Relaxed point defects in InGaSb2 (P-4m2)

Each is one defect in a periodic cell, named by the atoms that it adds and removes. Nearby atoms may have rearranged, and its site needn't be the most stable one. Unless it was free, the lattice is the bulk crystal's, which may come from another functional.

Cd in place of one In atom (CdGa24In23Sb48, charge -1), relaxed in r2SCAN+rVV10:
96
Lattice="0 8.9094 12.6927 8.9094 -13.3641 0 8.9094 13.3641 0" pbc="T T T"
In 8.911 -8.93 0.03
In 8.909 -4.451 0.001
In 4.445 -4.446 0.005
In 13.373 -4.447 0.006
Cd 0.004 0.005 0.003
In 4.446 4.445 0.004
In 8.911 4.449 -0.001
In 13.375 4.443 0.003
In 8.91 8.935 0.031
Sb 8.913 -11.166 1.68
Sb 8.912 -6.676 1.691
Sb 4.443 -2.217 1.696
Sb 8.909 -2.223 1.691
Sb 13.378 -2.218 1.697
Sb 4.446 2.216 1.698
Sb 8.911 2.222 1.69
Sb 13.376 2.214 1.696
Sb 4.455 6.679 1.694
Sb 8.912 6.672 1.686
Sb 13.366 6.679 1.692
Sb 8.911 11.172 1.678
Ga 6.684 -6.68 3.178
Ga 11.136 -6.68 3.183
Ga 6.676 -2.227 3.169
Ga 11.142 -2.227 3.168
Ga 2.199 2.246 3.17
Ga 6.68 2.22 3.167
Ga 11.142 2.218 3.165
Ga 15.623 2.249 3.165
Ga 6.687 6.677 3.177
Ga 11.135 6.675 3.177
Ga 6.714 11.12 3.171
Ga 11.106 11.118 3.17
Sb 2.226 0.001 4.636
Sb 6.679 -0.002 4.649
Sb 11.138 -0.003 4.649
Sb 15.592 0.004 4.632
Sb 6.682 4.444 4.645
Sb 11.137 4.442 4.643
Sb 6.681 -4.452 4.652
Sb 11.137 -4.45 4.654
Sb 2.235 4.459 4.664
Sb 15.583 4.461 4.66
Sb 6.675 8.901 4.657
Sb 11.144 8.9 4.656
In 4.439 0.001 6.338
In 8.908 -0.013 6.345
In 13.379 0.003 6.335
In 8.909 4.446 6.345
In 8.908 13.368 6.337
In 8.908 -8.895 6.356
In 8.908 -4.454 6.357
In 4.462 4.452 6.352
In 13.357 4.452 6.35
In 4.455 8.906 6.357
In 8.908 8.903 6.353
In 13.364 8.904 6.357
Sb 8.91 -2.226 8.047
Sb 4.455 2.22 8.04
Sb 8.911 2.218 8.037
Sb 13.368 2.222 8.04
Sb 4.457 6.671 8.04
Sb 8.91 6.67 8.044
Sb 13.366 6.669 8.041
Sb 4.458 11.147 8.03
Sb 8.909 11.139 8.037
Sb 13.362 11.143 8.031
Sb 8.912 15.591 8.038
Sb 8.911 -6.683 8.051
Ga 6.668 -2.258 9.529
Ga 11.151 -2.254 9.527
Ga 6.683 2.215 9.526
Ga 11.139 2.218 9.525
Ga 2.24 6.711 9.532
Ga 6.68 6.682 9.524
Ga 11.14 6.683 9.523
Ga 15.582 6.708 9.534
Ga 6.68 11.132 9.52
Ga 11.138 11.131 9.519
Ga 6.685 15.598 9.528
Ga 11.137 15.599 9.528
Sb 6.694 -0.015 10.994
Sb 11.127 -0.012 10.993
Sb 2.218 4.466 10.995
Sb 6.677 4.45 10.996
Sb 11.141 4.452 10.997
Sb 15.601 4.464 10.997
Sb 2.192 8.911 11.007
Sb 6.682 8.907 11.005
Sb 11.139 8.908 11.003
Sb 15.63 8.907 11.008
Sb 6.679 13.362 10.997
Sb 11.143 13.361 10.995
In 4.425 8.912 12.668
In 8.911 8.911 12.689
In 13.395 8.909 12.667

Cd in place of one In atom (CdGa24In23Sb48, atomic moments summing to 0.6 μB), relaxed in r2SCAN+rVV10:
96
Lattice="0 8.9094 12.6927 8.9094 -13.3641 0 8.9094 13.3641 0" pbc="T T T"
In 8.912 -8.952 0.01
In 8.91 8.963 0.013
Sb 8.914 -11.176 1.685
Sb 8.913 -6.693 1.686
Sb 4.444 -2.216 1.694
Sb 8.913 -2.227 1.691
Sb 13.384 -2.215 1.695
Sb 4.444 2.219 1.696
Sb 8.913 2.227 1.688
Sb 13.382 2.212 1.692
Sb 4.458 6.683 1.687
Sb 8.913 6.694 1.681
Sb 13.368 6.68 1.683
Sb 8.913 11.181 1.689
Ga 6.684 -6.686 3.166
Ga 11.14 -6.685 3.168
Ga 6.677 -2.227 3.161
Ga 11.147 -2.229 3.16
Ga 2.204 2.244 3.166
Ga 6.68 2.226 3.159
Ga 11.146 2.223 3.156
Ga 15.62 2.24 3.163
Ga 6.687 6.688 3.165
Ga 11.138 6.686 3.162
Ga 6.71 11.13 3.169
Ga 11.114 11.13 3.166
Sb 6.687 -4.455 4.642
Sb 11.137 -4.454 4.643
Sb 2.238 0.005 4.639
Sb 6.685 -0.002 4.644
Sb 11.141 -0.002 4.641
Sb 15.587 0.006 4.642
Sb 11.137 4.45 4.633
Sb 6.688 4.452 4.637
Sb 2.239 4.462 4.66
Sb 15.586 4.459 4.656
Sb 6.675 8.906 4.654
Sb 11.148 8.904 4.651
In 8.911 -8.894 6.344
In 8.911 -4.454 6.344
In 4.45 0.004 6.337
In 8.913 -0.011 6.338
In 13.37 0.005 6.337
In 4.466 4.462 6.341
In 8.913 4.454 6.334
In 13.357 4.461 6.337
In 4.454 8.904 6.345
In 8.912 8.911 6.338
In 13.367 8.904 6.341
In 8.913 13.37 6.328
Sb 8.917 -2.229 8.048
Sb 4.461 2.229 8.038
Sb 8.913 2.22 8.035
Sb 13.366 2.231 8.037
Sb 4.459 6.677 8.039
Sb 8.912 6.676 8.038
Sb 13.366 6.674 8.036
Sb 4.459 11.143 8.028
Sb 8.914 11.141 8.033
Sb 13.368 11.137 8.027
Sb 8.913 15.596 8.036
Sb 8.915 -6.678 8.052
Ga 6.674 -2.255 9.516
Ga 11.155 -2.256 9.523
Ga 6.685 2.221 9.52
Ga 11.139 2.221 9.518
Ga 2.243 6.716 9.527
Ga 6.682 6.687 9.516
Ga 11.141 6.686 9.513
Ga 15.583 6.713 9.519
Ga 6.683 11.135 9.509
Ga 11.142 11.134 9.51
Ga 6.685 15.604 9.519
Ga 11.139 15.605 9.521
Sb 6.695 -0.017 10.987
Sb 11.132 -0.015 10.99
Sb 2.22 4.474 10.994
Sb 6.683 4.454 10.992
Sb 11.143 4.454 10.992
Sb 15.602 4.475 10.992
Sb 2.195 8.912 11.014
Sb 6.686 8.913 10.998
Sb 11.141 8.909 10.997
Sb 15.634 8.909 11.006
Sb 6.683 13.366 10.989
Sb 11.146 13.365 10.988
Cd 8.912 -4.453 12.678
In 4.449 4.467 12.69
In 8.912 4.451 12.686
In 13.375 4.467 12.689
In 4.434 8.915 12.664
In 8.913 8.912 12.68
In 13.395 8.909 12.657
In 4.452 13.358 12.688
In 8.914 13.372 12.682
In 13.376 13.353 12.688
